Relaxed surfaces of Ba12In3O4 (Im-3)

Miller indices refer to the conventional cell with roughly a = 11.2 Å. A slab's termination, or an adsorbate's site, needn't be the most stable one. Unless it was free, the lattice is the bulk crystal's, which may come from another functional.

A (110) slab (48 Ba, 12 In and 16 O atoms), relaxed in r2SCAN+rVV10 with the first 30 atoms held:
76
Lattice="9.4931 0 0 -3.1644 17.9003 0 0 0 31.3021" pbc="T T F"
Ba 3.021 8.849 13.591
Ba 6.185 17.799 13.591
In 3.164 2.238 13.66
O 7.911 2.238 13.66
Ba 6.472 4.576 13.729
In 0 6.713 13.66
O 4.747 6.713 13.66
O 1.582 11.188 13.66
In 6.329 11.188 13.66
Ba 0.143 13.527 13.729
O -1.582 15.663 13.66
In 3.164 15.663 13.66
Ba 0.143 3.365 15.476
Ba 6.385 7.963 15.476
Ba 3.308 12.316 15.476
Ba 0.056 16.914 15.476
Ba 6.272 1.291 15.651
Ba 3.308 5.483 15.651
Ba -0.056 10.241 15.651
Ba 6.472 14.434 15.651
Ba -0.056 6.673 17.36
Ba 3.108 15.623 17.36
O 4.747 0 17.536
O 1.582 4.475 17.536
In 6.329 4.475 17.536
O -1.582 8.95 17.536
In 0 13.425 17.536
O 4.747 13.425 17.536
Ba 3.221 2.277 17.711
Ba 6.385 11.228 17.711
Ba 0.075 10.297 8.29
Ba 6.607 14.575 8.274
Ba 2.924 2.026 9.37
Ba 5.815 10.878 9.35
Ba 2.864 16.231 9.378
Ba 0.428 6.221 9.451
O -1.582 9.417 9.8
O 5.208 13.314 9.776
O 4.577 0.132 10.045
In 6.143 17.65 10.026
O 1.67 4.254 10.058
In 2.825 8.857 10.081
Ba 6.308 7.874 11.437
Ba 3.08 12.274 11.46
Ba 0.016 3.106 11.617
Ba -0.216 16.754 11.584
Ba 6.117 1.192 11.778
Ba 3.228 5.394 11.758
Ba -0.213 9.952 11.949
Ba 6.091 14.368 11.939
Ba -0.24 3.363 19.297
Ba 6.251 7.591 19.31
Ba 3.11 12.241 19.329
Ba -0.312 16.738 19.345
Ba -0.159 9.98 19.506
Ba 6.173 14.523 19.566
Ba 6.099 0.84 19.652
Ba 2.985 5.425 19.795
Ba 0.149 13.492 21.112
In 2.916 2.04 21.186
O 4.786 6.795 21.296
In 3.267 15.457 21.286
In -0.271 6.924 21.35
Ba 2.97 8.749 21.423
O 8.182 2.579 21.542
In 6.252 11.183 21.451
Ba 6.13 4.16 21.581
O 1.561 11.133 21.567
O -1.422 15.619 21.57
Ba 9.175 0.281 21.866
Ba 0.406 3.902 23.011
Ba 6.132 7.772 23.084
Ba 0.485 16.981 23.063
Ba -0.202 10.24 23.239
Ba 3.211 12.315 23.167
Ba 6.681 14.463 23.271

A (211) slab (36 Ba, 9 In and 12 O atoms), relaxed in r2SCAN+rVV10 with the first 22 atoms held:
57
Lattice="9.4931 0 0 0 15.5021 0 0 0 29.2469" pbc="T T F"
Ba 3.021 9.811 12.274
Ba 3.108 2.06 12.397
Ba 3.308 5.867 12.375
Ba 6.472 3.945 13.282
O 1.582 0 13.383
O 1.582 7.751 13.383
In 6.329 7.751 13.383
Ba 6.185 11.558 13.485
Ba 9.35 9.636 14.392
Ba 0.056 13.442 14.37
Ba 0.143 5.691 14.493
Ba 0.056 1.885 14.674
In 3.164 3.876 15.621
O 7.911 3.876 15.621
Ba 3.221 7.927 15.581
In 3.164 11.627 15.621
O 7.911 11.627 15.621
Ba 3.108 15.327 15.661
Ba 6.272 5.867 16.568
Ba 6.185 2.06 16.749
Ba 6.272 9.811 16.872
Ba 6.472 13.618 16.85
Ba 9.429 0.934 7.708
Ba 2.863 3.832 9.138
Ba 2.566 11.976 9.074
In 3.13 0.127 9.208
O 7.83 15.495 9.2
Ba 6.452 13.475 9.427
O 7.609 7.673 9.55
Ba 6.568 5.614 9.641
Ba 6.201 1.803 9.991
Ba 6.341 9.593 10.08
Ba 0.149 7.654 10.798
O 4.369 11.701 10.902
O 4.605 3.851 11.031
In 9.429 3.686 11.196
Ba 0.017 15.358 11.225
In 9.298 11.594 11.331
Ba 3.411 13.718 12.233
Ba 0.196 11.587 17.662
In 0.121 15.352 17.835
Ba 9.349 3.645 17.886
O 4.843 7.808 18.073
O 4.892 15.48 18.08
Ba 2.982 5.807 18.988
Ba 3.427 13.512 19.009
Ba 2.994 1.98 19.266
Ba 3.511 9.909 19.3
In 6.246 3.948 19.748
O 1.483 3.952 19.842
In 6.726 11.589 19.93
Ba 6.544 0.285 20.043
O 1.495 11.526 20.016
Ba 6.281 7.459 20.139
Ba 0.222 13.48 20.968
Ba 0.134 9.739 21.093
Ba 0.006 4.19 21.65

A (100) slab (24 Ba, 6 In and 8 O atoms), relaxed in r2SCAN+rVV10 with the first 19 atoms held:
38
Lattice="10.9617 0 0 0 10.9617 0 0 0 24.1941" pbc="T T F"
Ba 5.481 2.816 10.468
Ba 5.481 8.146 10.468
Ba 2.913 0 10.565
Ba 8.048 0 10.565
O 2.74 2.74 10.64
O 8.221 2.74 10.64
O 2.74 8.221 10.64
O 8.221 8.221 10.64
Ba 2.568 5.481 10.716
Ba 8.394 5.481 10.716
Ba 0 2.665 10.813
Ba 0 8.297 10.813
In 0 0 13.381
In 5.481 0 13.381
Ba 2.816 2.568 13.381
Ba 8.146 2.568 13.381
In 0 5.481 13.381
Ba 2.816 8.394 13.381
Ba 8.146 8.394 13.381
Ba 2.778 2.943 7.845
Ba 8.184 2.943 7.845
Ba 2.778 8.018 7.845
Ba 8.184 8.018 7.845
In 5.481 0 8.223
In 0 5.481 8.386
In 5.481 5.481 8.35
O 2.803 2.759 15.935
O 8.159 2.759 15.935
O 2.803 8.203 15.935
O 8.159 8.203 15.935
Ba 0 2.891 16.014
Ba 0 8.071 16.014
Ba 2.863 5.481 16.142
Ba 8.098 5.481 16.142
Ba 2.563 0 16.218
Ba 8.399 0 16.218
Ba 5.481 2.511 16.373
Ba 5.481 8.451 16.373

A (211) slab (36 Ba, 9 In and 12 O atoms), relaxed in r2SCAN+rVV10 with the first 23 atoms held:
57
Lattice="9.4931 0 0 0 15.5021 0 0 0 29.3482" pbc="T T F"
Ba 3.108 13.618 12.194
Ba 3.021 9.811 12.375
Ba 3.108 2.06 12.498
Ba 3.308 5.867 12.476
Ba 6.472 3.945 13.383
O 1.582 0 13.485
O 1.582 7.751 13.485
In 6.329 7.751 13.485
Ba 6.185 11.558 13.586
Ba 9.35 9.636 14.493
Ba 0.056 13.442 14.471
Ba 0.143 5.691 14.594
Ba 0.056 1.885 14.775
In 3.164 3.876 15.722
O 7.911 3.876 15.722
Ba 3.221 7.927 15.682
In 3.164 11.627 15.722
O 7.911 11.627 15.722
Ba 3.108 15.327 15.762
Ba 6.272 5.867 16.669
Ba 6.185 2.06 16.85
Ba 6.272 9.811 16.973
Ba 6.472 13.618 16.951
Ba 9.264 1.897 8.138
Ba 9.377 13.687 8.183
Ba 3.028 11.456 9.041
O 7.945 0.012 9.166
In 2.798 0.071 9.194
Ba 2.978 3.931 9.188
O 7.772 7.7 9.625
Ba 6.589 5.712 9.825
Ba 5.977 1.796 9.901
Ba 6.089 13.621 9.888
Ba 6.649 9.707 10.118
Ba 0.302 7.603 10.838
O 4.538 11.709 11.002
O 4.617 3.795 11.101
In 9.486 11.745 11.214
In 0.001 3.778 11.263
Ba 9.303 0.102 11.469
Ba 0.197 11.494 17.845
Ba 0.046 3.903 17.939
In 0.195 15.404 17.864
O 4.96 0.028 18.166
O 5.094 7.761 18.315
Ba 3.331 13.497 19.166
Ba 3.112 1.856 19.263
Ba 3.412 5.652 19.309
Ba 3.37 9.738 19.635
In 6.544 3.922 19.922
O 1.745 11.617 19.949
O 1.688 3.874 19.953
In 6.525 11.644 19.961
Ba 6.801 0.159 20.076
Ba 6.948 7.702 20.06
Ba 0.146 12.359 21.517
Ba 0.184 3.671 21.735

A (110) slab (24 Ba, 6 In and 8 O atoms), relaxed in r2SCAN+rVV10 with the first 15 atoms held:
38
Lattice="9.4931 0 0 -3.1644 8.9502 0 0 0 31.1267" pbc="T T F"
Ba -3.021 8.849 13.591
O 1.582 2.238 13.66
In 6.329 2.238 13.66
Ba 3.021 4.576 13.729
In 0 6.713 13.66
O 4.747 6.713 13.66
Ba -0.143 3.365 15.476
Ba 3.108 7.963 15.476
Ba 3.221 1.291 15.651
Ba 6.185 5.483 15.651
Ba 0.056 6.673 17.36
O 4.747 0 17.536
O -1.582 4.475 17.536
In 3.164 4.475 17.536
Ba 6.272 2.277 17.711
Ba 2.963 1.284 8.249
Ba 6.106 5.729 8.249
Ba 6.699 1.976 9.436
O 4.569 0.242 9.79
O 7.623 4.562 9.79
Ba 0.049 6.678 9.879
In -2.917 8.776 10.002
Ba 0.044 3.168 11.571
Ba 3.357 7.853 11.571
Ba 3.421 1.068 11.976
Ba 6.462 5.368 11.976
Ba 0.29 3.127 19.198
Ba 3.477 7.635 19.198
Ba 3.454 0.875 19.815
Ba 6.655 5.402 19.815
In 0.381 6.443 21.013
In 6.706 1.971 21.134
O 1.478 2.248 21.323
O 4.701 6.808 21.323
Ba 3.441 4.279 21.395
Ba -2.861 8.735 21.655
Ba -0.124 3.462 22.886
Ba 3.023 7.913 22.886

A (411) slab (48 Ba, 12 In and 16 O atoms), relaxed in r2SCAN+rVV10 with the first 29 atoms held:
76
Lattice="15.5021 0 0 -7.7511 16.4425 0 0 0 25.9843" pbc="T T F"
Ba 5.867 15.536 11.414
Ba 2.06 15.669 11.565
Ba -1.885 15.421 11.74
Ba -5.691 15.619 11.707
O 0 0.913 12.241
O 7.751 0.913 12.241
In -3.876 9.135 12.241
In 3.876 9.135 12.241
Ba 7.927 9.07 12.218
Ba -0.175 9.2 12.264
Ba 9.636 2.848 12.741
Ba 13.442 2.65 12.775
Ba 5.691 2.6 12.917
Ba 1.885 2.733 13.067
O 3.876 4.567 13.533
O 11.627 4.567 13.533
Ba -3.807 12.623 13.474
In 0 12.789 13.533
Ba 3.807 12.954 13.591
Ba 5.867 6.402 13.998
Ba 2.06 6.535 14.148
Ba -1.885 6.286 14.324
Ba 9.811 6.484 14.29
In 3.876 0 14.824
In 11.627 0 14.824
Ba 15.327 0.065 14.847
O 0 8.221 14.824
O 7.751 8.221 14.824
Ba 0.175 16.377 14.801
Ba 10.815 4.585 7.726
Ba 4.059 14.927 8.298
Ba -4.083 14.981 8.415
O 11.705 6.598 8.665
Ba 6.123 7.923 8.798
Ba -1.804 8.137 8.774
In 7.757 14.618 8.803
O 3.983 6.972 8.913
Ba 2.158 8.453 8.921
Ba 9.828 8.3 9.07
Ba 0.105 1.768 9.525
Ba 7.566 2.007 9.651
In 11.644 1.808 9.828
O -0.091 9.982 9.836
O 7.795 10.001 9.854
Ba 5.812 11.675 10.039
Ba 9.607 11.927 10.046
In 3.894 1.619 10.138
Ba -1.964 11.784 10.112
Ba 1.829 11.936 10.4
Ba 3.939 5.267 10.613
O -3.852 13.745 10.641
O 3.788 13.816 10.609
In 7.984 5.528 10.919
Ba 11.77 5.611 11.095
Ba 5.878 10.239 15.041
Ba 1.912 10.088 15.29
Ba -1.9 10.021 15.632
Ba 9.925 9.977 15.654
O -4.014 12.011 15.89
In 0.091 3.607 15.961
O 3.75 11.754 15.994
Ba 3.925 3.946 16.135
Ba 11.808 3.509 16.212
Ba -2.177 13.845 16.74
In 4.016 7.662 16.833
Ba -6.19 13.5 16.769
Ba 1.985 13.851 16.804
In 11.688 7.239 17.043
O -0.092 15.335 17.175
Ba 7.577 7.444 17.329
O 8.027 15.63 17.297
Ba 0.171 6.979 17.442
Ba 1.94 0.9 17.834
Ba 5.737 15.907 18.035
Ba 4.372 11.02 18.238
Ba 7.422 0.785 18.45

A (111) slab (48 Ba, 12 In and 16 O atoms), relaxed in r2SCAN+rVV10 with the first 23 atoms held:
76
Lattice="15.5021 0 0 7.7511 13.4252 0 0 0 28.3705" pbc="T T F"
O 0 0 12.703
O 7.751 0 12.703
O 3.876 6.713 12.703
O 11.627 6.713 12.703
Ba 17.387 5.483 14.142
Ba 11.558 9.051 14.142
Ba 17.562 12.316 14.142
Ba 15.327 2.277 14.229
Ba 21.369 12.135 14.229
Ba 9.811 12.439 14.229
In 3.876 2.238 14.285
Ba 7.927 2.198 14.341
In 11.627 2.238 14.285
Ba 5.691 5.462 14.341
Ba 9.636 5.766 14.341
In 7.751 8.95 14.285
Ba 13.442 5.585 14.428
Ba 19.447 8.849 14.428
Ba 13.618 12.417 14.428
O 7.751 4.475 15.867
O 15.502 4.475 15.867
O 11.627 11.188 15.867
O 19.378 11.188 15.867
Ba 9.86 2.78 7.77
Ba 5.228 3.496 7.77
Ba 8.165 7.149 7.77
Ba 15.883 6.636 8.071
Ba 13.308 9.777 8.071
Ba 17.316 10.437 8.071
In 11.884 6.284 8.24
In 19.62 7.15 8.24
In 15.002 13.417 8.24
Ba 3.658 0.098 8.273
Ba 13.589 3.119 8.273
Ba 6.007 10.209 8.273
O 15.502 8.95 9.229
O 3.992 2.266 9.557
O 11.544 2.324 9.557
O 7.718 8.835 9.557
Ba 9.834 0.644 10.843
Ba 3.392 4.587 10.843
Ba 10.028 8.194 10.843
Ba 13.43 0.996 11.206
Ba 1.898 1.297 11.206
Ba 5.907 1.427 11.222
Ba 11.313 4.403 11.222
In 15.318 4.384 11.175
Ba 13.694 7.487 11.159
Ba 6.033 7.596 11.222
Ba 17.673 8.116 11.159
Ba 7.925 11.133 11.206
In 19.548 11.074 11.175
Ba 15.139 11.247 11.159
In 11.64 11.392 11.175
Ba 11.696 0.106 17.128
Ba 1.995 3.243 17.128
Ba 9.562 10.076 17.128
In 7.916 0.005 17.292
In 3.798 6.568 17.292
In 11.54 6.852 17.292
Ba 6.021 3.06 17.354
Ba 9.841 3.684 17.354
Ba 7.391 6.681 17.354
Ba 15.618 6.62 17.737
Ba 13.427 10.015 17.737
Ba 17.462 10.215 17.737
Ba 4.015 0.095 17.931
Ba 13.412 3.43 17.931
O 15.502 8.95 17.93
Ba 5.826 9.9 17.931
O 11.395 2.144 18.709
O 3.91 2.485 18.709
O 7.948 8.797 18.709
Ba 9.749 1.257 20.194
Ba 3.965 4.354 20.194
Ba 9.539 7.815 20.194
